Relaxed surfaces of ClMg2N2B (P-6m2)

Miller indices refer to the conventional cell with roughly a = 3.6 Å, c = 8.5 Å. A slab's termination, or an adsorbate's site, needn't be the most stable one. Unless it was free, the lattice is the bulk crystal's, which may come from another functional.

A (0001) slab (4 B, 4 Cl, 8 Mg and 8 N atoms), relaxed in r2SCAN+rVV10 with the first 14 atoms held:
24
Lattice="3.4446 0 0 0 5.9662 0 0 0 31.6458" pbc="T T F"
B 0 1.989 11.491
B 1.722 4.972 11.491
N 0 1.989 12.83
N 1.722 4.972 12.83
Mg 0 0 13.496
Mg 1.722 2.983 13.496
Cl 0 0 15.823
Cl 1.722 2.983 15.823
Mg 0 0 18.15
Mg 1.722 2.983 18.15
N 0 1.989 18.816
N 1.722 4.972 18.816
B 0 1.989 20.154
B 1.722 4.972 20.154
Cl 0 4.087 7.707
Mg 1.722 3.097 9.376
Mg 0 5.891 9.54
N 0 1.963 10.137
N 1.722 5.015 10.169
N 0 2.032 21.477
N 1.722 4.947 21.509
Mg 1.722 2.907 22.106
Mg 0 0.114 22.27
Cl 1.722 1.104 23.938

A (11-23) slab (7 B, 7 Cl, 14 Mg and 14 N atoms), relaxed in r2SCAN+rVV10 with the first 15 atoms held:
42
Lattice="5.9662 0 0 2.9831 10.0868 0 0 0 25.2486" pbc="T T F"
Mg 2.983 4.559 10.693
B 1.989 1.956 11.145
Mg 5.966 9.439 11.598
N 1.989 3.105 11.831
Cl 2.983 6.558 11.885
N 7.955 10.01 11.939
Mg 5.966 3.677 12.172
B 4.972 1.073 12.624
Mg 2.983 8.556 13.077
N 4.972 2.223 13.31
Cl 5.966 5.676 13.364
N 4.972 9.128 13.418
Mg 2.983 2.795 13.651
B 1.989 0.191 14.103
Mg 5.966 7.674 14.556
Mg 6.18 1.637 7.544
N 1.937 2.519 7.554
Cl 3.362 9.406 7.836
B 1.921 3.688 8.227
Mg 2.948 1.294 8.758
N 1.925 4.779 8.983
N 4.899 1.792 9.09
Mg 6.234 5.585 9.633
B 4.967 2.987 9.7
Cl 6.054 7.923 9.688
Mg 5.951 0.263 10.167
N 4.998 4.137 10.37
N 1.966 0.797 10.468
N 1.944 1.381 14.682
N 7.944 8.183 14.814
Mg 5.955 1.835 15.171
Cl 3.035 4.535 15.216
B 7.824 9.367 15.467
Mg 3.135 6.805 15.785
N 4.666 0.467 16.026
N 4.921 7.424 16.214
Mg 2.74 1.01 16.803
B 4.677 8.561 16.891
Cl 6.682 2.857 17.2
N 4.403 9.721 17.463
Mg 5.746 0.644 17.856
Cl 3.863 1.478 18.952
